Relaxed surfaces of LiSbTeO6 (P-31c)

Miller indices refer to the conventional cell with roughly a = 5.2 Å, c = 9.5 Å. A slab's termination, or an adsorbate's site, needn't be the most stable one. Unless it was free, the lattice is the bulk crystal's, which may come from another functional.

A (0001) slab (8 Li, 48 O, 8 Sb and 8 Te atoms), relaxed in r2SCAN:
72
Lattice="5.1786 0 0 0 8.9695 0 0 0 33.2079" pbc="T T F"
Li 5.173 8.962 7.919
O 1.881 0.02 8.445
O 4.176 1.598 8.443
O 1.616 2.729 8.401
O 4.535 4.529 8.42
O 1.563 6.198 8.418
O 4.241 7.334 8.459
Te 2.557 1.501 9.517
Sb 5.169 3.003 9.495
Te 0.001 5.968 9.501
Sb 2.567 7.457 9.546
O 3.269 0.044 10.581
O 0.945 1.609 10.592
O 3.479 2.844 10.556
O 0.718 4.52 10.583
O 3.561 6.078 10.575
O 0.882 7.315 10.609
Li 2.554 4.478 11.838
Li 0.018 0.002 11.924
O 4.264 1.654 13.171
O 1.61 2.863 13.17
O 4.482 4.444 13.169
O 1.676 6.142 13.171
O 4.196 7.353 13.172
O 1.886 8.93 13.174
Sb 2.588 1.495 14.243
Te 5.178 2.989 14.239
Sb 5.176 5.978 14.238
Te 2.587 7.473 14.243
O 0.91 1.656 15.311
O 3.567 2.867 15.31
O 0.699 4.445 15.309
O 3.499 6.138 15.31
O 0.975 7.35 15.311
O 3.285 8.929 15.311
Li 0.003 -0.001 16.612
Li 2.586 4.486 16.596
O 1.89 0.04 17.898
O 4.2 1.617 17.898
O 1.68 2.829 17.897
O 4.483 4.525 17.897
O 1.614 6.105 17.897
O 4.268 7.316 17.898
Te 2.59 1.495 18.969
Sb 0.001 2.99 18.965
Te 0.003 5.982 18.965
Sb 2.591 7.477 18.97
O 3.286 0.041 20.039
O 0.979 1.622 20.038
O 3.503 2.83 20.037
O 0.703 4.524 20.034
O 3.571 6.101 20.036
O 0.913 7.312 20.037
Li 2.571 4.482 21.284
Li 0.035 0.007 21.37
O 1.644 2.876 22.616
O 4.499 4.441 22.627
O 1.708 6.139 22.599
O 4.207 7.376 22.633
O 1.872 8.934 22.625
O 4.289 1.641 22.652
Sb 2.599 1.482 23.712
Te 0.033 2.984 23.69
Sb 0.022 5.997 23.662
Te 2.589 7.486 23.707
O 3.527 6.121 24.748
O 0.974 1.755 24.807
O 3.592 2.886 24.765
O 0.708 4.465 24.763
O 1.026 7.256 24.79
O 3.232 8.925 24.788
Li 2.595 4.492 25.289

A (10-12) slab (8 Li, 48 O, 8 Sb and 8 Te atoms), relaxed in r2SCAN with the first 30 atoms held:
72
Lattice="5.1786 0 0 0 13.0392 0 0 0 26.4236" pbc="T T F"
O 0.699 2.817 10.721
Te 0 1.038 11.042
Sb 2.589 7.558 11.042
O 1.611 5.838 11.302
O 4.267 12.384 11.274
Li 2.589 3.784 11.584
Li 0 10.304 11.584
O 3.568 1.73 11.867
O 0.912 8.223 11.895
Sb 2.589 0.01 12.127
Te 0 6.53 12.127
O 4.48 4.751 12.448
O 1.89 11.218 12.504
O 0.912 0.898 12.745
O 3.568 7.391 12.773
O 1.678 3.585 13.678
O 4.2 10.132 13.65
O 0.699 6.304 13.92
O 3.288 12.771 13.976
Sb 0 4.473 14.297
Te 2.589 10.993 14.297
O 1.678 9.299 14.529
O 4.2 2.753 14.557
Li 0 0.699 14.839
Li 2.589 7.219 14.839
O 3.501 5.138 15.15
O 0.979 11.684 15.122
Te 2.589 3.445 15.382
Sb 0 9.964 15.382
O 1.89 1.666 15.703
O 2.7 5.67 6.873
O 4.045 3.223 7.214
O 1.464 9.673 7.236
O 0.536 12.408 7.358
Te 2.507 4.193 7.848
O 1.524 2.54 7.851
O 4.1 9.055 7.907
Sb 5.114 10.788 7.946
Li 2.099 0.003 8.357
O 3.304 11.338 8.64
O 0.84 4.831 8.689
Li 0.259 6.747 8.657
Te 2.486 9.585 8.825
Sb 5.075 3.097 8.878
O 1.906 7.752 9.184
O 4.469 1.257 9.27
O 3.403 4.038 9.549
O 0.893 10.387 9.642
O 1.599 0.162 10.395
O 4.279 6.675 10.419
O 3.268 9.365 10.602
O 4.5 8.157 15.822
O 0.99 4.321 16.029
O 3.489 10.847 16.004
O 1.696 7.135 16.782
O 4.365 0.445 16.874
O 3.299 3.226 17.154
O 0.684 9.77 17.24
Sb 2.693 1.386 17.545
Te 0.103 7.937 17.599
O 1.75 12.691 17.735
O 4.464 6.184 17.783
Li 2.331 10.775 17.767
Li 0.491 4.48 18.067
Sb 2.654 6.734 18.478
O 3.668 8.467 18.516
Te 0.083 0.29 18.575
O 1.065 1.943 18.572
O 2.054 5.114 19.065
O 3.722 1.26 19.21
O 1.125 7.849 19.188
O 5.068 11.853 19.551

A (10-10) slab (6 Li, 36 O, 6 Sb and 6 Te atoms), relaxed in r2SCAN:
54
Lattice="5.1786 0 0 0 9.464 0 0 0 27.8115" pbc="T T F"
O 0.114 7.13 6.849
O 0.365 3.628 7.248
Li 2.006 4.522 7.557
Te 0.078 7.124 8.623
Sb 5.031 2.701 8.738
O 1.686 6.001 8.792
O 1.388 1.404 8.861
O 3.203 3.52 8.868
O 3.664 8.179 8.87
O 4.041 1.344 9.813
O 4.343 5.929 9.84
O 1.025 8.16 9.947
Sb 2.688 7.041 10.131
Te 2.417 2.314 10.171
O 0.837 3.465 10.284
O 1.878 1.165 11.644
O 3.257 3.309 11.627
O 1.963 5.953 11.66
O 3.386 8.059 11.706
Li 0.158 4.626 11.788
Li 0.149 9.3 11.766
Te 2.653 6.985 13.137
Sb 2.645 2.231 13.159
O 4.328 1.175 13.339
O 0.971 3.316 13.346
O 4.261 5.902 13.269
O 1.034 8.044 13.273
O 1.672 1.17 14.542
O 3.623 3.312 14.539
O 1.739 5.907 14.473
O 3.56 8.048 14.465
Te 0.064 2.253 14.675
Sb 0.056 6.963 14.652
Li 2.739 4.568 16.045
Li 2.747 9.358 16.024
O 0.796 3.327 16.106
O 4.552 1.221 16.151
O 4.467 5.897 16.167
O 0.668 8.041 16.184
O 3.426 8.197 17.527
Te 5.006 7.046 17.64
Sb 0.099 2.309 17.681
O 3.615 3.428 17.865
O 1.754 1.197 17.971
O 1.452 6.076 17.998
O 1.074 3.447 18.941
O 0.614 8.252 18.943
O 4.275 1.269 19.02
O 3.978 6.136 18.95
Sb 2.441 7.433 19.073
Te 2.667 2.392 19.188
Li 4.595 9.254 20.254
O 2.955 8.36 20.563
O 2.704 2.398 20.963

A (11-24) slab (12 Li, 72 O, 12 Sb and 12 Te atoms), relaxed in r2SCAN with the first 36 atoms held:
108
Lattice="8.9695 0 0 0 14.0299 0 0 0 23.6495" pbc="T T F"
O 4.523 2.834 10.633
O 4.446 9.848 10.633
O 1.618 3.04 10.822
O 7.313 2.991 10.777
O 1.656 10.006 10.777
O 7.352 10.055 10.822
Sb 2.99 1.596 10.951
Te 5.98 1.596 10.951
Li 4.485 5.103 10.951
Te 2.99 8.611 10.951
Sb 5.98 8.611 10.951
Li 4.485 12.118 10.951
O 1.618 0.152 11.081
O 7.313 0.201 11.126
O 1.656 7.216 11.126
O 7.352 7.167 11.081
O 4.523 0.358 11.27
O 4.446 7.373 11.27
O 0.039 4.745 12.38
O 8.931 11.76 12.38
O 2.828 4.902 12.523
O 6.141 11.917 12.523
O 6.103 4.951 12.569
O 2.867 11.966 12.569
Li 0 0 12.698
Te 1.495 3.507 12.698
Sb 7.475 3.507 12.698
Li 0 7.015 12.698
Sb 1.495 10.522 12.698
Te 7.475 10.522 12.698
O 6.103 2.063 12.828
O 2.867 9.078 12.828
O 2.828 2.113 12.873
O 6.141 9.128 12.873
O 0.039 2.27 13.016
O 8.931 9.285 13.016
O 4.487 5.592 6.787
O 4.483 12.606 6.787
O 7.222 3.274 7.036
O 1.846 3.383 7.029
O 1.747 10.289 7.036
O 7.124 10.398 7.029
O 1.86 6.177 7.305
O 7.193 6.214 7.34
O 1.777 13.229 7.34
O 7.109 13.192 7.305
Te 2.997 4.643 7.587
Sb 6.066 4.578 7.578
Sb 2.903 11.593 7.578
Te 5.973 11.658 7.587
Li 0.006 2.758 7.65
Li 8.963 9.773 7.65
O 4.457 3.395 7.919
O 4.513 10.41 7.919
Li 4.47 1.474 7.985
Li 4.5 8.489 7.985
O 0.045 0.9 8.726
O 8.924 7.915 8.726
O 2.838 1.092 9.025
O 6.131 8.107 9.025
O 6.088 1.12 9.067
O 2.881 8.135 9.067
Sb 1.493 6.701 9.187
Te 7.46 6.694 9.18
Te 1.509 13.709 9.18
Sb 7.476 13.716 9.187
O 2.905 5.218 9.403
O 6.104 5.285 9.43
O 6.065 12.233 9.403
O 2.865 12.3 9.43
O 8.93 5.487 9.488
O 0.039 12.502 9.488
O 4.524 6.631 14.161
O 7.35 6.834 14.219
O 1.58 6.901 14.247
O 4.445 13.646 14.161
O 1.619 13.848 14.219
O 7.39 13.916 14.247
Sb 2.992 5.418 14.463
Te 5.994 5.424 14.469
Te 2.976 12.439 14.469
Sb 5.978 12.433 14.463
O 1.604 3.984 14.582
O 7.323 4.011 14.625
O 1.647 11.026 14.625
O 7.366 10.999 14.582
O 4.53 4.203 14.924
O 4.44 11.218 14.924
O 8.942 1.708 15.731
Li 8.955 3.63 15.665
O 0.028 8.723 15.731
Li 0.015 10.645 15.665
Li 4.491 2.345 15.999
Li 4.478 9.36 15.999
Sb 1.582 0.525 16.071
Te 7.482 0.461 16.062
Te 1.488 7.476 16.062
Sb 7.388 7.54 16.071
O 2.625 5.942 16.345
O 6.262 5.904 16.309
O 2.708 12.919 16.309
O 6.345 12.956 16.345
O 6.331 1.721 16.621
O 2.738 1.83 16.613
O 2.639 8.735 16.621
O 6.232 8.845 16.613
O 8.968 6.527 16.863
O 0.002 13.542 16.863

A (10-13) slab (8 Li, 48 O, 8 Sb and 8 Te atoms), relaxed in r2SCAN with the first 29 atoms held:
72
Lattice="5.1786 0 0 2.5893 16.4495 0 0 0 25.735" pbc="T T F"
O 6.09 6.054 10.854
O 4.2 2.145 10.988
O 4.48 9.891 11.325
Te 5.179 11.697 11.362
O 6.09 13.403 11.47
Li 5.179 15.504 11.577
O 1.678 1.155 11.685
Te 2.589 2.861 11.792
O 3.288 4.668 11.829
O 3.568 12.413 12.167
O 1.678 8.504 12.3
Sb 5.179 1.638 12.652
O 0.979 3.376 12.738
O 7.069 16.218 12.66
Li 5.179 5.445 12.867
O 4.2 7.514 12.997
Sb 5.179 9.252 13.083
O 5.877 11.121 13.075
O 3.501 2.386 13.434
O 4.2 14.926 13.568
O 1.89 6.222 13.906
Te 2.589 8.029 13.943
O 3.501 9.735 14.05
Li 2.589 11.836 14.158
O 6.856 13.936 14.265
O 0.699 0.999 14.41
Te 2.589 15.642 14.373
O 6.157 8.745 14.747
O 4.267 4.836 14.881
O 6.706 15.777 7.213
O 3.195 2.004 7.804
O 4.18 15.01 7.789
Sb 2.595 0.314 8.125
Li 5.174 13.315 8.316
O 1.556 5.707 8.415
O 5.357 8.149 8.502
O 7.088 13.54 8.728
Te 2.54 15.389 8.773
O 0.779 0.686 8.882
O 4.211 4.886 8.944
Li 4.709 2.56 9.008
Te 5.19 6.529 9.223
O 4.26 12.192 9.703
O 6.12 16.02 9.705
Sb 2.573 5.268 10.045
O 1.923 3.402 10.066
O 3.528 7.002 10.17
O 6.766 11.206 10.362
O 3.313 14.784 10.438
Sb 2.584 12.925 10.529
Li 2.865 8.849 10.7
Li 2.456 1.65 15.247
O 4.459 12.552 15.254
Sb 5.163 14.416 15.285
O 6.147 16.183 15.282
O 1.669 3.871 15.543
O 3.285 7.472 15.629
Sb 2.615 5.608 15.726
O 6.846 11.332 15.99
O 3.527 15.284 15.99
Te 5.182 4.32 16.49
O 4.432 10.191 16.732
O 0.979 5.963 16.807
Li 5.593 8.524 16.869
Te 5.247 11.956 16.975
O 5.792 13.803 17.029
O 4.922 2.659 17.076
O 3.656 5.161 17.326
Sb 2.627 10.589 17.573
O 2.055 8.866 17.813
O 3.66 12.207 18.028
O 6.262 11.472 18.494

A (11-20) slab (10 Li, 60 O, 10 Sb and 10 Te atoms), relaxed in r2SCAN with the first 30 atoms held:
90
Lattice="8.9695 0 0 0 9.464 0 0 0 26.5943" pbc="T T F"
O 0.039 3.436 11.407
O 8.931 8.168 11.407
O 2.828 3.436 11.62
O 6.141 8.168 11.62
O 6.103 3.436 11.686
O 2.867 8.168 11.686
O 1.618 1.296 12.319
O 7.352 6.028 12.319
O 7.313 1.296 12.385
O 1.656 6.028 12.385
O 4.523 1.296 12.598
O 4.446 6.028 12.598
Li 0 0 13.297
Sb 2.99 2.366 13.297
Te 5.98 2.366 13.297
Li 0 4.732 13.297
Te 2.99 7.098 13.297
Sb 5.98 7.098 13.297
O 4.523 3.436 13.996
O 4.446 8.168 13.996
O 7.313 3.436 14.209
O 1.656 8.168 14.209
O 1.618 3.436 14.276
O 7.352 8.168 14.276
O 6.103 1.296 14.908
O 2.867 6.028 14.908
O 2.828 1.296 14.975
O 6.141 6.028 14.975
O 0.039 1.296 15.188
O 8.931 6.028 15.188
O 1.746 1.739 6.728
O 7.224 6.471 6.728
O 7.095 1.729 6.794
O 1.875 6.461 6.794
Li 8.934 2.128 7.031
Li 0.036 6.86 7.031
O 4.507 1.003 7.448
O 4.463 5.735 7.448
Sb 2.936 2.059 8.076
Te 5.942 2.069 8.134
Te 3.028 6.801 8.134
Sb 6.034 6.791 8.076
O 4.489 3.293 8.447
O 4.481 8.025 8.447
O 7.172 3.31 8.995
O 1.798 8.042 8.995
O 1.714 3.331 9.066
O 7.256 8.063 9.066
O 6.085 1.155 9.802
O 2.884 5.887 9.802
O 2.84 1.186 9.853
O 6.13 5.918 9.853
O 0.035 1.311 10.004
O 8.934 6.043 10.004
Te 1.5 2.36 10.696
Sb 7.479 2.364 10.702
Sb 1.49 7.096 10.702
Te 7.469 7.092 10.696
Li 4.484 0.059 10.9
Li 4.486 4.791 10.9
Li 4.484 4.673 15.694
Li 4.486 9.405 15.694
Te 1.5 2.372 15.899
Sb 7.479 2.368 15.893
Sb 1.49 7.1 15.893
Te 7.469 7.104 15.899
O 0.035 3.421 16.59
O 8.934 8.153 16.59
O 2.84 3.546 16.742
O 6.13 8.278 16.742
O 6.085 3.577 16.792
O 2.884 8.309 16.792
O 1.714 1.401 17.528
O 7.256 6.133 17.528
O 7.172 1.422 17.599
O 1.798 6.154 17.599
O 4.489 1.439 18.147
O 4.481 6.171 18.147
Sb 2.936 2.673 18.518
Te 5.942 2.663 18.461
Te 3.028 7.395 18.461
Sb 6.034 7.405 18.518
O 4.507 3.729 19.147
O 4.463 8.461 19.147
Li 8.934 2.604 19.564
Li 0.036 7.336 19.564
O 7.095 3.003 19.8
O 1.875 7.735 19.8
O 1.746 2.993 19.866
O 7.224 7.725 19.866
